Relaxed structures: amorphous SiO2/HfO2 with an oxide layer of 50% B and 50% Ge

Each slab has the added oxide between SiO2 below and HfO2 above. Learned potentials melted, quenched and relaxed it. DFT then relaxed only its middle, for up to 12 steps.

A slab (B4Ge4Hf24O110Si24), relaxed in r2SCAN:
166
Lattice="10.5 0 0 0 10.5 0 0 0 29" pbc="T T F"
O 1.498 8.148 5.195
O 4.139 8.991 5.324
O 9.318 9.075 5.296
O 3.448 6.298 5.614
O 6.758 9.815 5.564
Si 2.994 7.885 5.798
Si 0.307 8.926 5.986
O 0.81 10.486 6.089
Si 8.231 9.89 6.223
Si 5.265 9.789 6.25
O 5.073 0.924 6.425
O 8.931 0.849 6.614
O 4.364 3.748 6.655
O 0.397 2.699 6.867
Si 3.603 5.219 6.875
Si 0.012 1.104 6.977
Si 4.455 2.186 7.262
O 2.082 4.79 7.306
O 2.825 8.132 7.405
O 10.45 8.149 7.404
O 2.952 1.601 7.46
O 5.263 8.869 7.628
O 8.076 9.159 7.656
Si 1.056 3.74 7.975
O 4.382 6.175 7.983
O 8.307 6.559 8.075
Si 9.045 8.014 8.233
Si 4.171 7.804 8.264
O 0.596 0.721 8.475
O 5.297 2.321 8.661
Si 2.056 1.378 8.793
O 6.665 4.502 8.776
O 10.365 4.466 8.782
O 1.797 2.946 9.165
Si 7.586 5.719 9.339
Si 5.946 3.345 9.668
O 9.401 8.417 9.743
O 3.987 8.254 9.78
O 2.688 0.864 10.209
Si 9.944 4.244 10.313
O 4.665 4.026 10.413
O 8.664 5.218 10.433
O 6.563 6.454 10.422
O 9.51 2.717 10.587
O 8.455 0.282 10.668
O 6.928 2.527 10.65
Si 9.246 9.408 11.01
Si 8.3 1.823 11.209
O 0.616 4.762 11.279
Si 3.789 8.043 11.354
O 4.281 6.547 11.689
O 0.166 9.774 11.678
Si 2.676 1.425 11.781
Si 5.807 6.07 11.807
O 2.273 8.235 11.798
Si 4.315 3.806 11.998
O 8.436 8.448 12.02
O 4.082 2.197 12.147
O 1.467 2.454 12.15
O 4.876 8.901 12.254
Si 1.394 4.043 12.506
O 2.958 4.493 12.563
O 5.668 4.625 12.552
Si 1.433 9.381 12.596
O 2.453 0.129 12.696
O 8.341 1.812 12.794
O 6.46 7.177 12.953
Si 8.139 7.569 13.302
B 5.449 8.277 13.308
O 8.947 6.196 13.438
O 0.555 4.498 13.813
O 0.934 8.901 14.062
Si 9.655 5.065 14.441
Ge 8.565 2.098 14.519
O 8.07 8.562 14.523
O 8.597 3.876 14.632
O 5.212 8.394 14.592
O 2.664 7.421 14.651
O 10.063 1.509 15.106
B 1.695 8.303 15.088
O 7.225 1.425 15.322
O 4.758 5.709 15.538
Ge 4.149 7.337 15.555
O 2.187 0.508 15.687
O 9.979 5.841 15.829
B 8.437 8.591 15.87
O 4.501 0.989 15.996
B 3.198 1.309 16.109
O 9.277 9.498 16.31
Hf 0.377 0.222 16.426
O 1.461 8.603 16.369
O 7.886 7.543 16.623
O 2.849 2.499 16.742
O 5.872 3.474 16.825
Hf 6.145 1.494 16.973
Ge 5.058 4.915 17.091
O 4.115 7.987 17.127
Ge 9.032 6.346 17.231
O 8.15 4.964 17.913
O 0.289 1.883 17.972
O 6.789 10.158 17.969
O 7.907 1.939 18.095
O 3.557 4.738 18.058
O 5.687 6.125 18.236
Hf 2.098 3.269 18.336
O 0.46 4.447 18.315
O 0.795 9.93 18.284
O 3.96 10.083 18.349
Hf 2.453 8.742 18.412
Hf 9.286 3.201 18.647
O 9.887 6.971 18.586
Hf 5.729 8.532 18.6
O 5.572 1.778 19.198
O 2.013 6.94 19.212
O 7.199 7.625 19.592
Hf 7.526 0.624 19.716
O 2.33 1.872 19.71
Hf 7.279 5.738 19.75
O 4.208 7.823 19.695
Hf 0.426 0.61 19.846
Hf 0.49 5.833 19.809
Hf 3.894 5.896 19.806
Hf 4.069 0.751 19.895
O 9.32 2.019 20.199
O 9.183 10 20.229
O 2.21 4.624 20.281
O 9.131 4.739 20.27
O 2.167 9.822 20.326
O 5.789 9.918 20.327
O 5.614 4.796 20.36
O 0.442 0.594 21.96
O 3.927 0.587 21.955
O 7.447 0.589 21.96
O 0.444 5.843 21.955
O 3.944 5.84 21.958
O 7.425 5.842 21.96
O 3.937 3.31 22.141
O 7.432 3.316 22.148
O 0.442 8.566 22.147
O 3.941 8.563 22.149
O 0.438 3.32 22.158
O 7.444 8.566 22.157
Hf 2.19 4.434 22.439
Hf 5.682 4.436 22.443
Hf 9.185 4.431 22.44
Hf 2.191 9.684 22.441
Hf 5.69 9.678 22.439
Hf 9.194 9.685 22.446
Hf 0.438 1.848 23.544
Hf 3.934 1.847 23.536
Hf 7.435 1.85 23.538
Hf 0.442 7.1 23.538
Hf 3.939 7.096 23.542
Hf 7.439 7.096 23.544
O 2.186 0.556 23.916
O 5.685 0.556 23.902
O 9.192 0.557 23.918
O 2.192 5.806 23.91
O 5.685 5.804 23.921
O 9.187 5.806 23.906
O 2.192 2.998 23.967
O 5.682 2.996 23.967
O 9.181 2.997 23.966
O 2.189 8.248 23.968
O 5.689 8.246 23.969
O 9.194 8.246 23.97

A slab (B4Ge4Hf24O110Si24), relaxed in r2SCAN:
166
Lattice="10.5 0 0 0 10.5 0 0 0 29" pbc="T T F"
O 9.98 6.447 5.17
O 8.835 9.25 5.191
O 1.002 4.284 5.517
O 8.344 1.584 5.598
Si 9.176 7.733 5.809
O 3.7 4.014 5.934
O 8.813 4.104 5.912
O 4.013 0.08 5.972
O 2.123 1.965 6.037
Si 10.143 5.045 6.011
O 7.734 7.048 6.001
O 5.351 8.254 5.965
Si 8.335 0.041 6.12
O 6.27 3.27 6.182
Si 2.203 3.553 6.342
Si 7.845 2.907 6.433
O 1.362 9.98 6.396
O 6.756 10.362 6.459
Si 2.582 0.539 6.625
O 5.545 5.747 6.552
Si 5.262 9.753 6.588
Si 6.294 7.138 6.682
Si 5.084 4.227 6.75
O 10.095 8.07 7.106
O 9.394 0.018 7.375
Si 0.196 9.522 7.461
O 10.331 5.324 7.613
O 1.98 3.914 7.93
O 7.871 2.614 8.048
O 2.798 0.661 8.224
O 6.611 7.559 8.229
O 4.989 9.603 8.175
O 4.756 4.007 8.32
Si 0.583 4.335 8.66
O 10.26 2.956 8.833
O 0.914 9.46 8.91
Si 5.807 8.574 9.178
Si 8.771 2.731 9.349
Si 1.95 0.128 9.518
Si 4.5 3.79 9.877
O 0.644 5.067 10.095
O 7.104 9.01 10.077
O 8.537 1.414 10.24
O 3.948 2.307 10.182
O 4.708 7.952 10.211
O 8.389 4.003 10.288
O 1.014 1.131 10.419
O 3.46 4.847 10.49
O 3.166 10.39 10.603
O 5.759 0.442 10.717
O 5.84 3.995 10.723
Si 4.291 0.995 11.031
Si 7.249 4.017 11.447
Si 6.685 9.79 11.415
Si 0.594 5.388 11.683
Si 4.579 7.919 11.85
Si 8.388 1.437 11.859
Si 0.71 0.964 12.012
Si 3.364 5.374 12.027
O 1.953 6.178 12.066
O 9.818 6.274 12.135
O 7.414 2.646 12.322
O 7.39 5.326 12.344
O 4.593 6.372 12.337
O 7.851 10.476 12.263
O 5.825 8.821 12.387
O 0.713 9.913 12.418
O 9.84 1.659 12.475
O 3.27 8.561 12.503
O 4.413 1.352 12.612
O 0.6 4.028 12.588
O 1.844 1.612 13.015
O 3.325 4.134 13.083
Si 8.572 6.087 13.145
Ge 1.857 3.306 13.584
O 7.939 7.49 13.677
Hf 2.079 9.44 13.724
Ge 4.952 1.013 14.2
O 8.961 5.218 14.456
O 6.431 0.175 14.602
O 3.769 10.253 14.716
O 1.347 7.978 14.806
O 4.87 2.331 15.278
O 1.707 3.235 15.293
Ge 7.402 7.831 15.302
B 8.085 5.147 15.522
O 5.707 8.024 15.714
O 7.346 4.109 15.81
O 1.136 10.08 15.751
O 8.306 9.177 15.921
B 1.098 8.655 15.975
Ge 7.376 0.158 16.117
O 8.517 1.399 16.276
O 4.918 5.237 16.281
O 7.963 6.397 16.274
Hf 4.395 9.625 16.576
Hf 5.604 3.479 16.71
B 1.554 0.331 16.893
O 2.866 0.242 17.243
O 1.013 8.21 17.202
Hf 1.773 3.135 17.263
O 3.671 8.005 17.346
O 6.058 10.475 17.345
O 0.728 1.24 17.476
Hf 5.299 6.68 17.503
O 3.78 3.165 17.848
O 1.978 5.008 17.853
O 10.313 3.548 17.967
Hf 9.044 1.911 18.144
O 7.081 2.743 18.067
O 6.827 8.014 18.18
O 6.672 5.44 18.441
Hf 2.022 6.981 18.497
O 10.416 6.461 18.567
Hf 8.458 6.736 18.628
O 8.358 0.214 18.935
O 4.057 6.135 18.983
Hf 7.061 9.448 19.548
Hf 3.41 4.328 19.626
Hf 7.102 3.947 19.692
Hf 0.177 4.688 19.68
O 2.466 8.518 19.941
O 1.731 3.179 19.95
O 8.679 5.324 19.968
O 4.931 8.934 20.033
O 8.783 2.797 20.076
O 8.483 8.143 20.075
O 5.206 3.361 20.158
O 1.8 5.81 20.213
B 3.617 9.029 20.396
O 3.491 4.23 21.754
O 6.996 4.234 21.756
O 10.493 4.231 21.75
O 3.507 9.484 21.761
O 7.002 9.485 21.766
O 10.498 9.48 21.763
O 10.498 1.707 21.945
O 3.498 6.96 21.949
O 10.498 6.96 21.949
O 3.498 1.708 21.951
O 6.998 1.711 21.957
O 6.997 6.961 21.956
Hf 1.747 2.825 22.235
Hf 5.247 2.826 22.242
Hf 8.749 2.826 22.239
Hf 1.748 8.076 22.244
Hf 5.249 8.077 22.248
Hf 8.749 8.079 22.249
Hf 0 0.244 23.341
Hf 3.499 0.242 23.343
Hf 6.999 0.243 23.347
Hf 3.494 5.49 23.335
Hf 6.996 5.491 23.34
Hf 10.495 5.489 23.333
O 1.744 4.2 23.704
O 5.245 4.2 23.709
O 8.747 4.202 23.707
O 1.751 9.451 23.712
O 5.25 9.453 23.717
O 8.75 9.453 23.721
O 1.746 1.393 23.766
O 5.246 1.393 23.771
O 8.753 1.394 23.768
O 1.747 6.64 23.764
O 5.244 6.64 23.771
O 8.749 6.641 23.769

A slab (B4Ge4Hf24O110Si24), relaxed in r2SCAN:
166
Lattice="10.5 0 0 0 10.5 0 0 0 29" pbc="T T F"
O 6.786 10.088 5.284
O 1.712 0.873 5.412
O 9.535 0.22 5.489
O 4.285 0.281 5.477
O 4.627 8.132 5.543
O 7.779 2.079 5.843
O 3.583 2.873 5.836
O 4.343 5.45 5.791
O 2.183 6.984 5.859
Si 5.308 9.598 5.894
Si 8.001 0.454 6.022
Si 3.167 1.306 6.045
Si 0.483 0.132 6.224
O 9.868 6.897 6.168
Si 3.774 6.914 6.255
O 8.024 4.979 6.435
O 0.832 9.074 6.497
Si 4.42 4.039 6.619
Si 0.841 7.464 6.646
Si 7.532 3.424 6.767
O 5.934 3.531 6.825
Si 8.569 6.41 7.057
O 7.524 7.674 7.299
O 5.565 9.463 7.491
O 3.092 1.121 7.65
O 7.997 10.326 7.551
O 0.487 0.898 7.67
O 3.866 6.94 7.899
O 8.294 2.97 8.118
O 3.903 4.361 8.133
Si 7.041 9.083 8.053
O 1.005 6.893 8.17
Si 1.804 0.98 8.615
O 9.058 6.115 8.568
Si 3.947 5.738 9.006
O 0.052 4.164 9.314
Si 10.307 6.831 9.3
O 1.963 2.432 9.378
Si 9.183 3.255 9.467
O 7.176 9.164 9.632
O 9.592 8.252 9.706
O 1.816 10.268 9.692
O 2.562 5.216 9.826
O 9.848 1.858 9.961
Si 1.563 3.9 9.989
O 5.132 5.93 10.082
Si 8.499 9.051 10.562
O 8.15 3.671 10.682
O 0.323 6.336 10.73
O 9.342 10.252 11.128
O 5.18 8.18 11.308
Si 1.829 10.031 11.303
Si 9.956 1.175 11.405
O 1.437 3.627 11.584
Si 5.323 6.574 11.587
O 1.227 8.611 11.721
O 7.642 8.76 11.933
O 3.32 10.094 11.87
O 0.984 0.829 11.96
O 5.569 0.224 12.081
Si 0.536 7.182 12.103
B 4.225 0.584 12.181
Si 6.045 9.184 12.203
Si 8.18 3.334 12.287
O 6.675 6.286 12.41
O 9.128 2.006 12.479
O 4.04 6.194 12.466
O 3.799 1.781 12.591
O 9.649 7.376 12.851
O 6.769 2.849 13.014
O 8.928 4.532 13.062
O 1.472 6.3 13.06
Hf 2.165 2.766 13.175
Si 2.956 5.897 13.582
Hf 7.876 7.375 13.722
O 6.156 8.746 13.745
O 2.991 4.335 13.926
O 0.451 2.912 14.367
Si 6.599 2.482 14.607
Hf 9.595 4.441 14.927
O 3.114 6.783 14.947
O 8.57 8.94 15.024
O 5.12 2.781 15.212
O 7.841 3.367 15.238
O 7.058 1.021 15.295
O 2.468 1.917 15.333
O 8.57 6.139 15.321
O 6.637 7.257 15.691
Hf 6.574 9.352 15.684
O 10.11 0.728 15.759
O 4.625 9.734 15.779
O 0.779 5.308 15.874
Ge 0.746 2.033 15.966
Ge 1.713 6.797 15.977
O 0.914 8.334 16.156
B 7.634 6.558 16.328
Ge 3.86 2.419 16.391
O 9.948 3.306 16.686
Hf 8.365 1.952 16.793
Hf 9.648 9.444 16.777
B 3.944 10.085 16.861
O 3.929 0.906 17.32
O 7.611 9.292 17.355
O 3.383 3.63 17.523
O 7.855 6.34 17.609
O 6.966 2.813 17.736
O 2.126 6.468 17.692
O 1.22 2.175 17.766
O 3.347 9.246 17.756
O 0.974 10.335 18.044
O 8.962 0.576 18.08
Hf 1.224 4.549 18.054
O 10.012 8.179 18.447
Hf 1.55 8.36 18.44
B 1.403 1.028 18.559
O 10.356 5.428 18.989
O 5.664 9.919 19.091
Hf 7.589 10.084 19.345
Hf 8.707 6.547 19.429
Hf 6.607 3.257 19.606
O 5.056 4.482 19.597
Hf 3.886 10.378 19.603
O 2.125 1.169 19.713
O 4.653 1.888 19.661
Ge 3.728 3.402 19.709
O 2.221 4.316 19.782
O 7.681 4.906 20.014
O 7.381 1.436 20.108
O 7.736 8.245 20.055
O 2.47 8.706 20.067
O 3.637 3.166 21.692
O 8.889 3.162 21.688
O 3.638 6.665 21.691
O 8.887 6.661 21.689
O 3.637 10.164 21.691
O 8.887 10.161 21.689
O 1.109 3.162 21.887
O 6.36 3.162 21.886
O 1.11 6.664 21.886
O 6.358 6.662 21.884
O 1.109 10.164 21.887
O 6.358 10.162 21.884
Hf 2.222 1.414 22.175
Hf 7.472 1.412 22.171
Hf 2.222 4.915 22.175
Hf 7.473 4.912 22.171
Hf 2.224 8.414 22.174
Hf 7.472 8.413 22.172
Hf 4.887 3.162 23.276
Hf 10.135 3.162 23.275
Hf 4.886 6.662 23.275
Hf 10.135 6.661 23.274
Hf 4.886 10.161 23.276
Hf 10.136 10.161 23.275
O 3.588 1.415 23.649
O 8.838 1.415 23.646
O 8.838 4.914 23.647
O 3.589 8.415 23.65
O 8.838 8.413 23.646
O 0.78 1.412 23.699
O 6.031 1.412 23.697
O 0.779 4.912 23.697
O 3.588 4.919 23.651
O 6.031 4.911 23.697
O 0.78 8.413 23.699
O 6.031 8.411 23.695

A slab (B4Ge4Hf24O110Si24), relaxed in r2SCAN:
166
Lattice="10.5 0 0 0 10.5 0 0 0 29" pbc="T T F"
O 7.659 10.104 5.344
O 9.969 1.146 5.441
O 10.209 9.089 5.354
O 5.078 9.391 5.419
O 5.818 1.536 5.459
O 4.571 6.675 5.535
O 2.568 8.235 5.554
O 1.618 2.688 5.705
Si 6.171 0 5.92
O 4.926 4.071 5.906
O 2.42 5.132 5.946
Si 9.177 10.267 5.875
Si 4.148 8.184 6.008
O 7.561 3.459 6.094
Si 1.2 8.951 6.068
O 1.77 10.483 6.08
Si 0.911 1.338 6.21
Si 6.017 2.934 6.298
Si 4.015 5.354 6.323
Si 1.333 4.062 6.539
O 10.188 4.301 6.546
Si 8.727 3.839 7.183
O 0.701 8.116 7.372
O 9.097 10.41 7.515
O 6.209 0.022 7.55
O 4.386 8.223 7.631
O 0.667 1.459 7.81
O 5.759 2.565 7.869
O 4.184 5.686 7.932
O 8.077 5.046 8.044
O 1.819 3.884 8.061
O 8.884 2.545 8.156
Si 9.695 1.157 8.4
Si 5.887 1.155 8.66
Si 4.749 7.035 8.691
O 6.361 6.863 8.902
Si 0.97 7.788 8.907
O 1.675 6.338 8.955
O 4.524 0.756 9.427
Si 1.62 4.788 9.391
Si 7.243 5.558 9.356
O 2.078 8.897 9.371
O 7.028 1.276 9.8
O 9.827 0.694 9.944
O 10.243 7.867 9.929
O 6.123 4.609 10.098
O 4.095 7.397 10.139
O 0.202 4.66 10.187
O 2.803 4.334 10.366
O 8.337 5.72 10.541
Si 2.958 8.444 10.659
Si 4.153 0.67 11.005
O 3.058 1.819 11.277
Si 9.685 5.276 11.313
Si 6.948 1.416 11.422
O 3.587 9.719 11.388
Si 9.736 0.408 11.541
Si 0.209 7.965 11.511
Si 3.049 3.391 11.652
Si 6.017 4.227 11.675
O 1.833 7.814 11.656
O 5.512 0.833 11.882
O 6.999 2.958 11.9
O 8.202 0.617 12.025
O 10.179 9.408 11.992
O 4.527 3.806 12.156
O 10.132 6.605 12.156
O 0.201 1.444 12.316
O 9.554 4.098 12.428
O 1.868 3.707 12.712
O 6.41 5.432 12.684
Ge 0.302 3.017 13.02
O 4.377 6.438 14.024
O 3.615 1.864 14.13
Si 5.856 5.716 14.181
O 0.146 2.869 14.741
B 3.196 0.794 14.886
O 5.7 4.311 15.038
O 2.264 7.078 15.023
O 6.961 6.417 15.122
B 3.542 6.569 15.098
O 1.907 0.577 15.184
O 6.76 1.6 15.205
Hf 5.012 2.482 15.361
O 4.249 0.127 15.537
B 10.029 3.643 15.686
O 8.643 3.548 15.821
O 4.025 6.137 16.311
O 0.543 8.988 16.345
Ge 7.816 1.964 16.536
O 0.268 4.388 16.524
Ge 1.543 7.624 16.542
Hf 7.365 5.184 16.648
O 9.341 0.987 16.808
Hf 0.888 0.433 16.852
O 4.152 2.305 17.125
O 9.03 5.785 17.39
O 5.501 8.512 17.509
Hf 4.713 10.393 17.462
O 6.961 3.248 17.572
B 10.308 5.261 17.573
O 2.846 8.112 17.645
O 6.947 0.778 17.748
O 0.936 6.347 17.683
Ge 4.455 7.073 17.724
O 2.747 0.187 17.848
O 6.047 5.962 17.984
O 1.26 2.192 18.206
Hf 8.807 0.028 18.704
O 7.917 8.875 18.719
O 0.298 10.085 18.762
Hf 3.326 2.231 19.034
O 0.025 4.671 18.97
O 3.782 6.076 19.111
O 4.935 1.03 19.242
O 8.956 2.075 19.333
Hf 6.592 2.271 19.466
O 4.228 9.171 19.489
Hf 2.239 9.449 19.505
O 4.829 3.542 19.581
Hf 1.754 5.787 19.557
Hf 0.231 2.795 19.732
Hf 6.241 9.069 19.794
Hf 5.735 5.378 19.907
O 2.14 3.854 20.21
O 7.322 0.379 20.29
O 2.305 0.778 20.316
O 7.222 4.091 20.276
O 6.66 7.27 20.339
O 1.845 7.582 20.298
O 0.732 2.241 21.93
O 5.982 2.243 21.935
O 0.737 5.744 21.933
O 5.985 5.742 21.934
O 0.735 9.246 21.933
O 5.985 9.245 21.935
O 3.26 2.243 22.133
O 8.511 2.242 22.13
O 3.264 5.741 22.131
O 8.513 5.742 22.128
O 3.263 9.243 22.131
O 8.512 9.243 22.137
Hf 2.149 0.492 22.416
Hf 7.4 0.492 22.42
Hf 2.15 3.992 22.417
Hf 7.399 3.992 22.417
Hf 2.152 7.492 22.417
Hf 7.401 7.492 22.419
Hf 4.735 2.242 23.522
Hf 9.987 2.241 23.518
Hf 4.737 5.741 23.521
Hf 9.986 5.741 23.518
Hf 4.737 9.243 23.52
Hf 9.989 9.241 23.521
O 0.785 0.493 23.89
O 3.592 0.493 23.944
O 6.033 0.494 23.892
O 8.843 0.494 23.946
O 0.782 3.992 23.888
O 3.591 3.993 23.946
O 6.033 3.991 23.891
O 8.841 3.992 23.941
O 0.784 7.494 23.889
O 3.593 7.493 23.943
O 6.034 7.491 23.891
O 8.843 7.49 23.945

A slab (B4Ge4Hf24O110Si24), relaxed in r2SCAN:
166
Lattice="10.5 0 0 0 10.5 0 0 0 30" pbc="T T F"
O 7.376 3.233 5.498
O 6.539 0.26 5.906
Si 7.037 1.801 6.283
O 9.09 5.178 6.398
Si 7.638 4.477 6.539
O 6.461 5.6 6.452
O 8.537 1.467 6.811
O 4.227 7.091 6.912
O 10.352 9.984 6.868
O 5.668 2.308 7.023
O 6.605 8.215 6.971
O 0.634 2.072 7.091
O 10.481 7.232 7.126
Si 6.073 9.755 7.123
Si 5.798 6.813 7.281
O 4.453 9.65 7.26
Si 9.944 0.983 7.397
O 2.06 8.692 7.393
O 3.15 3.108 7.488
O 0.946 4.693 7.5
Si 10.15 5.696 7.523
Si 0.469 8.68 7.643
Si 3.575 8.362 7.73
Si 1.544 3.213 7.829
O 7.687 3.846 8.037
Si 4.573 2.698 8.149
O 6.627 10.364 8.538
O 5.784 6.479 8.888
O 9.738 0.863 8.998
O 9.519 5.755 9.017
O 4.537 1.378 9.105
O 5.279 3.87 9.063
O 0.088 8.867 9.225
O 3.736 7.984 9.319
O 1.504 2.949 9.417
Si 6.876 3.673 9.421
Si 5.978 0.838 9.67
O 6.975 2.114 9.879
Si 10.39 10.309 10.048
Si 4.896 7.155 10.068
Si 8.826 5.624 10.442
O 7.55 4.621 10.492
O 1.171 0.646 10.673
O 8.28 7.097 10.722
Si 1.57 2.23 10.854
O 5.903 8.095 10.916
O 5.784 0.16 11.123
O 4.284 6.128 11.161
O 9.396 10.003 11.275
O 3.079 2.454 11.383
O 9.792 5.164 11.609
Si 7.125 7.469 11.768
O 0.654 3.004 11.95
O 6.544 6.167 12.545
Si 4.993 5.669 12.57
O 0.015 8.039 12.556
Si 9.335 9.145 12.642
Si 5.595 0.186 12.732
O 4.813 4.075 12.658
Si 0.189 4.37 12.681
Si 3.857 2.763 12.755
O 7.854 8.47 12.781
O 1.372 5.491 13.017
O 4.66 1.427 13.118
O 4.88 9.304 13.281
O 6.987 0.456 13.487
Ge 0.993 7.086 13.627
O 4.37 6.469 13.856
O 2.81 2.989 13.977
O 9.89 4.037 14.027
O 2.289 8.186 14.04
O 9.419 10.08 13.962
Ge 4.021 8.138 14.237
Si 8.033 0.092 14.679
O 7.595 3.743 14.703
B 8.861 4.1 14.93
O 10.475 6.753 15.024
O 7.393 9.319 15.499
O 5.166 2.833 15.603
Ge 3.467 2.933 15.585
O 8.271 1.322 15.661
O 4.292 8.488 15.975
Hf 6.952 2.696 16.34
O 3.06 4.44 16.341
O 9.164 4.496 16.264
B 10.391 7.284 16.256
O 2.722 1.665 16.51
O 0.743 8.377 16.559
O 5.981 0.719 17.029
Hf 6.194 9.176 16.965
Ge 8.204 5.724 17.147
O 9.563 6.892 17.225
O 6.67 4.734 17.332
O 7.026 7.18 17.408
Hf 2.899 8.087 17.633
B 0.568 9.263 17.6
O 2.142 6.321 17.672
O 1.808 9.907 17.796
Si 2.733 4.834 17.855
Hf 2.843 1.115 18.338
O 7.444 2.42 18.449
O 4.666 7.644 18.433
O 1.717 3.767 18.543
O 10.224 9.326 18.601
O 7.266 9.715 18.635
O 4.331 10.112 18.647
O 4.164 4.95 18.747
Hf 5.934 6.121 18.82
O 4.343 2.194 19.037
O 8.354 5.327 19.042
Hf 6.122 0.964 19.076
O 2.451 8.206 19.644
O 1.35 1.338 19.701
B 9.222 5.958 19.971
Hf 7.89 3.405 20.192
O 9.185 7.263 20.19
Hf 0.991 9.729 20.243
Hf 0.878 3.267 20.33
O 6.259 7.586 20.306
Hf 4.418 8.847 20.297
Hf 7.947 8.829 20.313
O 9.559 2.493 20.41
Hf 4.532 3.64 20.398
O 6.14 4.893 20.58
O 6.252 2.339 20.682
O 9.908 5.029 20.726
O 6.095 10.141 20.792
O 2.68 4.309 20.899
O 9.604 10.027 20.896
O 2.893 10.246 20.899
O 0.952 3.657 22.462
O 4.446 3.657 22.461
O 7.949 3.662 22.456
O 0.946 8.908 22.459
O 4.455 8.909 22.457
O 7.945 8.91 22.459
O 7.949 0.938 22.643
O 0.947 0.933 22.659
O 4.451 0.933 22.652
O 0.951 6.183 22.654
O 4.449 6.185 22.65
O 7.948 6.185 22.651
Hf 2.699 5.068 22.946
Hf 6.197 5.069 22.941
Hf 9.698 5.071 22.942
Hf 2.698 10.32 22.942
Hf 6.201 10.318 22.941
Hf 9.696 10.32 22.942
Hf 0.948 2.406 24.046
Hf 4.45 2.402 24.043
Hf 7.948 2.404 24.038
Hf 0.949 7.654 24.042
Hf 4.45 7.654 24.041
Hf 7.948 7.655 24.043
O 2.698 3.696 24.42
O 6.197 3.695 24.412
O 9.697 3.698 24.413
O 2.699 8.947 24.41
O 6.198 8.946 24.417
O 9.693 8.947 24.414
O 2.7 1.255 24.469
O 6.203 1.253 24.466
O 9.694 1.256 24.469
O 2.7 6.506 24.47
O 6.197 6.504 24.468
O 9.698 6.506 24.468
